Relaxed structures from a DFT study of SiH2 adsorbed on Si(100)-(2×1), with one Cl on each dimer atom

They can include metastable forms and reference structures, such as a clean host or a free molecule. Learned potentials proposed many of the starting structures, and made any amorphous part.

A slab (Cl8H18Si57), relaxed in r2SCAN+rVV10 with the first 32 atoms held:
83
Lattice="10.8715 0 0 0 10.8715 0 0 0 28" pbc="T T F"
H 0.805 0.805 5.004
H 6.24 0.804 5
H 1.913 1.913 5.004
H 7.35 1.914 5
H 3.523 3.523 5.004
H 8.958 3.522 5
H 4.63 4.63 5.004
H 10.068 4.632 5
H 0.804 6.24 5
H 6.241 6.241 5.004
H 7.348 7.348 5.004
H 1.914 7.35 5
H 3.522 8.958 5
H 8.959 8.959 5.004
H 4.632 10.068 5
H 10.066 10.066 5.004
Si 0 0 5.927
Si 5.436 0 5.927
Si 2.718 2.718 5.927
Si 8.154 2.718 5.927
Si 0 5.436 5.927
Si 5.436 5.436 5.927
Si 2.718 8.154 5.927
Si 8.154 8.154 5.927
Si 4.077 1.359 7.286
Si 9.513 1.359 7.286
Si 1.359 4.077 7.286
Si 6.795 4.077 7.286
Si 4.077 6.795 7.286
Si 9.513 6.795 7.286
Si 1.359 9.513 7.286
Si 6.795 9.513 7.286
Si 8.136 0.019 8.644
Si 5.454 2.7 8.644
Si 10.853 2.741 8.639
Si 8.177 5.418 8.64
Si 2.696 5.458 8.648
Si 0.023 8.132 8.648
Si 5.412 8.173 8.639
Si 2.737 10.847 8.64
Si 1.357 1.357 9.918
Si 4.073 4.077 9.933
Si 6.791 6.793 9.919
Si 9.513 9.508 9.932
Si 6.795 1.359 10.068
Si 9.535 4.099 10.068
Si 1.36 6.795 10.089
Si 4.057 9.492 10.071
Si 2.705 2.716 11.249
Si 8.152 8.141 11.248
Si 5.433 5.444 11.252
Si 0.007 10.869 11.25
Si 8.174 2.737 11.433
Si 5.419 10.854 11.436
Si 0.013 5.447 11.504
Si 2.708 8.142 11.505
Si 9.583 1.329 12.691
Si 4.011 1.396 12.691
Si 6.766 4.147 12.691
Si 6.831 9.445 12.692
Si 1.434 4.017 12.759
Si 4.141 6.723 12.764
Si 9.454 6.868 12.756
Si 1.29 9.577 12.76
Si 2.219 0.511 13.947
Si 0.502 2.215 13.945
Si 5.007 3.155 13.869
Si 3.297 4.855 13.916
Si 7.653 5.937 13.945
Si 5.948 7.653 13.948
Si 10.29 8.735 13.907
Si 8.591 10.441 13.871
Si 1.334 6.742 15.55
Cl 8.059 0.094 15.792
Cl 5.543 2.606 15.783
Cl 2.718 0.027 15.885
Cl 10.867 2.702 15.883
Cl 8.142 5.43 15.882
Cl 5.467 8.152 15.887
Cl 3.137 5.01 16.011
Cl 10.47 8.549 15.996
H 2.222 7.635 16.361
H 0.587 6.002 16.615

A slab (Cl8H18Si57), relaxed in r2SCAN+rVV10 with the first 32 atoms held:
83
Lattice="10.8715 0 0 0 10.8715 0 0 0 28" pbc="T T F"
H 0.805 0.805 5.004
H 6.24 0.804 5
H 1.913 1.913 5.004
H 7.35 1.914 5
H 3.523 3.523 5.004
H 8.958 3.522 5
H 4.63 4.63 5.004
H 10.068 4.632 5
H 0.804 6.24 5
H 6.241 6.241 5.004
H 7.348 7.348 5.004
H 1.914 7.35 5
H 3.522 8.958 5
H 8.959 8.959 5.004
H 4.632 10.068 5
H 10.066 10.066 5.004
Si 0 0 5.927
Si 5.436 0 5.927
Si 2.718 2.718 5.927
Si 8.154 2.718 5.927
Si 0 5.436 5.927
Si 5.436 5.436 5.927
Si 2.718 8.154 5.927
Si 8.154 8.154 5.927
Si 4.077 1.359 7.286
Si 9.513 1.359 7.286
Si 1.359 4.077 7.286
Si 6.795 4.077 7.286
Si 4.077 6.795 7.286
Si 9.513 6.795 7.286
Si 1.359 9.513 7.286
Si 6.795 9.513 7.286
Si 8.139 0.015 8.63
Si 5.451 2.703 8.63
Si 10.856 2.737 8.635
Si 8.173 5.42 8.635
Si 5.418 8.165 8.649
Si 2.729 10.854 8.649
Si 2.708 5.449 8.653
Si 0.014 8.143 8.653
Si 1.345 1.365 9.942
Si 4.112 4.082 9.95
Si 6.801 6.781 9.942
Si 9.519 9.547 9.949
Si 6.795 1.359 10.027
Si 9.511 4.075 10.044
Si 1.336 6.771 10.07
Si 4.074 9.51 10.07
Si 2.726 2.722 11.239
Si 8.158 8.162 11.239
Si 10.828 0.07 11.314
Si 5.505 5.394 11.314
Si 5.451 0.015 11.438
Si 8.15 2.713 11.403
Si 2.697 8.134 11.434
Si 10.845 5.41 11.485
Si 4.026 1.415 12.697
Si 1.416 3.983 12.731
Si 4.115 6.71 12.688
Si 9.417 6.851 12.732
Si 6.851 9.462 12.697
Si 1.272 9.551 12.688
Si 9.461 1.393 12.938
Si 6.827 4.025 12.937
Si 2.284 0.404 13.897
Si 3.196 4.936 13.933
Si 5.839 7.721 13.896
Si 10.371 8.631 13.934
Si 0.633 2.133 13.976
Si 4.873 3.203 13.975
Si 7.567 6.07 13.977
Si 8.638 10.31 13.976
H 9.601 4.17 14.322
Si 8.551 3.119 14.559
Cl 5.303 8.246 15.81
Cl 2.805 10.744 15.813
Cl 5.242 2.685 15.94
Cl 2.712 5.48 15.858
Cl 0.045 8.144 15.858
Cl 8.116 10.682 15.94
Cl 0.469 2.514 16.012
H 8.42 2.993 16.035
Cl 7.943 5.909 16.014

A slab (Cl8H18Si57), relaxed in r2SCAN+rVV10 with the first 32 atoms held:
83
Lattice="10.8715 0 0 0 10.8715 0 0 0 28" pbc="T T F"
H 0.805 0.805 5.004
H 6.24 0.804 5
H 1.913 1.913 5.004
H 7.35 1.914 5
H 3.523 3.523 5.004
H 8.958 3.522 5
H 4.63 4.63 5.004
H 10.068 4.632 5
H 0.804 6.24 5
H 6.241 6.241 5.004
H 7.348 7.348 5.004
H 1.914 7.35 5
H 3.522 8.958 5
H 8.959 8.959 5.004
H 4.632 10.068 5
H 10.066 10.066 5.004
Si 0 0 5.927
Si 5.436 0 5.927
Si 2.718 2.718 5.927
Si 8.154 2.718 5.927
Si 0 5.436 5.927
Si 5.436 5.436 5.927
Si 2.718 8.154 5.927
Si 8.154 8.154 5.927
Si 4.077 1.359 7.286
Si 9.513 1.359 7.286
Si 1.359 4.077 7.286
Si 6.795 4.077 7.286
Si 4.077 6.795 7.286
Si 9.513 6.795 7.286
Si 1.359 9.513 7.286
Si 6.795 9.513 7.286
Si 5.448 2.702 8.639
Si 10.853 2.732 8.647
Si 8.166 5.422 8.646
Si 2.703 5.456 8.637
Si 0.019 8.138 8.633
Si 5.417 8.173 8.643
Si 2.738 10.853 8.642
Si 8.137 0.017 8.651
Si 1.361 1.349 9.939
Si 4.089 4.095 9.929
Si 6.771 6.783 9.94
Si 9.533 9.513 9.94
Si 1.372 6.817 10.047
Si 6.77 1.347 10.065
Si 9.512 4.079 10.066
Si 4.071 9.509 10.066
Si 2.727 2.726 11.232
Si 8.154 8.146 11.236
Si 5.36 5.499 11.296
Si 0.031 10.85 11.295
Si 8.126 2.713 11.433
Si 0.024 5.457 11.429
Si 2.709 8.171 11.466
Si 5.407 10.865 11.483
Si 9.54 1.298 12.688
Si 3.986 1.43 12.742
Si 1.435 4.045 12.684
Si 6.706 4.134 12.673
Si 9.483 6.86 12.695
Si 6.871 9.457 12.722
Si 4.026 6.837 12.914
Si 1.337 9.569 12.855
Si 6.076 7.545 13.817
Si 0.405 2.311 13.871
Si 4.948 3.211 13.933
Si 7.738 5.854 13.889
Si 8.652 10.38 13.937
Si 2.131 0.653 13.988
Si 3.222 4.889 13.971
Si 10.342 8.655 13.958
H 4.096 9.736 14.496
Si 3.413 8.455 14.9
Cl 10.665 2.886 15.752
Cl 5.51 2.719 15.854
Cl 2.68 5.254 15.937
Cl 8.14 5.435 15.865
Cl 5.455 7.811 15.889
Cl 10.719 8.13 15.919
Cl 8.121 10.845 15.874
Cl 2.45 0.621 16.035
H 2.83 8.693 16.251

A slab (Cl8H18Si57), relaxed in r2SCAN+rVV10 with the first 32 atoms held:
83
Lattice="10.8715 0 0 0 10.8715 0 0 0 28" pbc="T T F"
H 0.805 0.805 5.004
H 6.24 0.804 5
H 1.913 1.913 5.004
H 7.35 1.914 5
H 3.523 3.523 5.004
H 8.958 3.522 5
H 4.63 4.63 5.004
H 10.068 4.632 5
H 0.804 6.24 5
H 6.241 6.241 5.004
H 7.348 7.348 5.004
H 1.914 7.35 5
H 3.522 8.958 5
H 8.959 8.959 5.004
H 4.632 10.068 5
H 10.066 10.066 5.004
Si 0 0 5.927
Si 5.436 0 5.927
Si 2.718 2.718 5.927
Si 8.154 2.718 5.927
Si 0 5.436 5.927
Si 5.436 5.436 5.927
Si 2.718 8.154 5.927
Si 8.154 8.154 5.927
Si 4.077 1.359 7.286
Si 9.513 1.359 7.286
Si 1.359 4.077 7.286
Si 6.795 4.077 7.286
Si 4.077 6.795 7.286
Si 9.513 6.795 7.286
Si 1.359 9.513 7.286
Si 6.795 9.513 7.286
Si 8.136 0.012 8.65
Si 5.447 2.701 8.65
Si 10.857 2.733 8.63
Si 8.169 5.422 8.63
Si 2.702 5.455 8.635
Si 0.019 8.139 8.635
Si 5.426 8.168 8.654
Si 2.732 10.861 8.653
Si 1.365 1.394 9.949
Si 4.062 4.083 9.942
Si 9.519 9.5 9.943
Si 9.513 4.077 10.027
Si 1.357 6.794 10.045
Si 6.83 6.801 9.951
Si 6.791 1.357 10.07
Si 4.053 9.49 10.071
Si 0.005 0.01 11.24
Si 5.443 5.441 11.24
Si 2.673 2.789 11.313
Si 8.223 8.114 11.315
Si 8.168 2.734 11.438
Si 10.868 5.433 11.404
Si 5.415 10.854 11.435
Si 2.691 8.129 11.486
Si 9.569 1.31 12.697
Si 3.99 1.4 12.688
Si 6.743 4.134 12.697
Si 4.133 6.701 12.733
Si 6.832 9.43 12.689
Si 1.263 9.571 12.733
Si 1.308 4.114 12.939
Si 9.544 6.746 12.939
Si 2.217 0.481 13.935
Si 5.002 3.124 13.898
Si 5.913 7.655 13.935
Si 8.556 10.442 13.898
Si 0.485 2.159 13.976
Si 3.349 4.851 13.976
Si 7.59 5.922 13.976
Si 10.286 8.792 13.981
H 1.445 6.895 14.324
Si 0.396 5.843 14.56
Cl 8.018 0.097 15.81
Cl 5.523 2.593 15.814
Cl 10.832 2.53 15.94
Cl 7.957 5.401 15.941
Cl 5.428 8.2 15.86
Cl 2.766 10.869 15.859
Cl 3.174 5.23 16.011
H 0.25 5.729 16.035
Cl 10.667 8.645 16.017
